Relaxed structures: RbInSe

A uniaxial stress strained RbInSe along [010]. Positive strain is tensile. Indices refer to the conventional cell of the ordered crystal (Cmcm). The atoms and the rest of the lattice relaxed, so that the only stress is the imposed one.

RbInSe (Cmcm), relaxed in r2SCAN (our DFT code):
{"group": "Cmcm", "cell": {"a": 4.113, "b": 18.361, "c": 5.376}, "sites": [["In", "4c", 0, 0.032, 0.25], ["Rb", "4c", 0, 0.1742, 0.75], ["Se", "4c", 0, 0.3673, 0.75]]}

RbInSe (Cmcm), relaxed in vdW-DF2 (VASP):
{"group": "Cmcm", "cell": {"a": 4.266, "b": 19.155, "c": 5.778}, "sites": [["In", "4c", 0, 0.0372, 0.25], ["Rb", "4c", 0, 0.1757, 0.75], ["Se", "4c", 0, 0.3599, 0.75]]}

RbInSe (Cmcm), relaxed in LDA (SIESTA):
{"group": "Cmcm", "cell": {"a": 4.04, "b": 17.905, "c": 5.254}, "sites": [["In", "4c", 0, 0.0316, 0.25], ["Rb", "4c", 0, 0.1739, 0.75], ["Se", "4c", 0, 0.3649, 0.75]]}

RbInSe (Cmcm), -1% uniaxial strain along [010], relaxed in r2SCAN (our DFT code):
{"group": "Cmcm", "cell": {"a": 4.119, "b": 18.176, "c": 5.388}, "sites": [["In", "4c", 0, 0.032, 0.25], ["Rb", "4c", 0, 0.1743, 0.75], ["Se", "4c", 0, 0.3668, 0.75]]}

RbInSe (Cmcm), -1% uniaxial strain along [010], relaxed in PBEsol (our DFT code):
{"group": "Cmcm", "cell": {"a": 4.078, "b": 17.982, "c": 5.349}, "sites": [["In", "4c", 0, 0.0322, 0.25], ["Rb", "4c", 0, 0.1737, 0.75], ["Se", "4c", 0, 0.3659, 0.75]]}

RbInSe (Cmcm), -1% uniaxial strain along [010], relaxed in HSE06 (VASP):
{"group": "Cmcm", "cell": {"a": 4.118, "b": 18.272, "c": 5.384}, "sites": [["In", "4c", 0, 0.0322, 0.25], ["Rb", "4c", 0, 0.1743, 0.75], ["Se", "4c", 0, 0.3673, 0.75]]}

RbInSe (Cmcm), +1% uniaxial strain along [010], relaxed in r2SCAN (our DFT code):
{"group": "Cmcm", "cell": {"a": 4.107, "b": 18.543, "c": 5.366}, "sites": [["In", "4c", 0, 0.032, 0.25], ["Rb", "4c", 0, 0.174, 0.75], ["Se", "4c", 0, 0.3678, 0.75]]}

RbInSe (Cmcm), +1% uniaxial strain along [010], relaxed in PBEsol (our DFT code):
{"group": "Cmcm", "cell": {"a": 4.067, "b": 18.345, "c": 5.324}, "sites": [["In", "4c", 0, 0.0322, 0.25], ["Rb", "4c", 0, 0.1733, 0.75], ["Se", "4c", 0, 0.367, 0.75]]}

RbInSe (Cmcm), +1% uniaxial strain along [010], relaxed in HSE06 (VASP):
{"group": "Cmcm", "cell": {"a": 4.11, "b": 18.641, "c": 5.367}, "sites": [["In", "4c", 0, 0.0321, 0.25], ["Rb", "4c", 0, 0.1738, 0.75], ["Se", "4c", 0, 0.3685, 0.75]]}

RbInSe (Cmcm), +2% uniaxial strain along [010], relaxed in r2SCAN (our DFT code):
{"group": "Cmcm", "cell": {"a": 4.102, "b": 18.727, "c": 5.355}, "sites": [["In", "4c", 0, 0.032, 0.25], ["Rb", "4c", 0, 0.1737, 0.75], ["Se", "4c", 0, 0.3684, 0.75]]}

RbInSe (Cmcm), +2% uniaxial strain along [010], relaxed in PBEsol (our DFT code):
{"group": "Cmcm", "cell": {"a": 4.063, "b": 18.527, "c": 5.312}, "sites": [["In", "4c", 0, 0.0322, 0.25], ["Rb", "4c", 0, 0.173, 0.75], ["Se", "4c", 0, 0.3676, 0.75]]}

RbInSe (Cmcm), +2% uniaxial strain along [010], relaxed in vdW-DF2 (VASP):
{"group": "Cmcm", "cell": {"a": 4.263, "b": 19.47, "c": 5.759}, "sites": [["In", "4c", 0, 0.0388, 0.25], ["Rb", "4c", 0, 0.1763, 0.75], ["Se", "4c", 0, 0.3591, 0.75]]}

RbInSe (Cmcm), +2% uniaxial strain along [010], relaxed in HSE06 (VASP):
{"group": "Cmcm", "cell": {"a": 4.101, "b": 18.826, "c": 5.351}, "sites": [["In", "4c", 0, 0.032, 0.25], ["Rb", "4c", 0, 0.1734, 0.75], ["Se", "4c", 0, 0.3691, 0.75]]}

RbInSe (Cmcm), +2% uniaxial strain along [010], relaxed in LDA (SIESTA):
{"group": "Cmcm", "cell": {"a": 4.031, "b": 18.259, "c": 5.228}, "sites": [["In", "4c", 0, 0.0317, 0.25], ["Rb", "4c", 0, 0.174, 0.75], ["Se", "4c", 0, 0.3659, 0.75]]}

RbInSe (Cmcm), +2% uniaxial strain along [010], other dimensions held, relaxed in r2SCAN (our DFT code):
{"group": "Cmcm", "cell": {"a": 4.113, "b": 18.727, "c": 5.376}, "sites": [["In", "4c", 0, 0.032, 0.25], ["Rb", "4c", 0, 0.1735, 0.75], ["Se", "4c", 0, 0.3685, 0.75]]}

RbInSe (Cmcm), +2% uniaxial strain along [010], other dimensions held, relaxed in PBEsol (our DFT code):
{"group": "Cmcm", "cell": {"a": 4.073, "b": 18.527, "c": 5.336}, "sites": [["In", "4c", 0, 0.0323, 0.25], ["Rb", "4c", 0, 0.1728, 0.75], ["Se", "4c", 0, 0.3677, 0.75]]}

RbInSe (Cmcm), +2% uniaxial strain along [010], other dimensions held, relaxed in HSE06 (VASP):
{"group": "Cmcm", "cell": {"a": 4.116, "b": 18.826, "c": 5.377}, "sites": [["In", "4c", 0, 0.032, 0.25], ["Rb", "4c", 0, 0.1731, 0.75], ["Se", "4c", 0, 0.3694, 0.75]]}
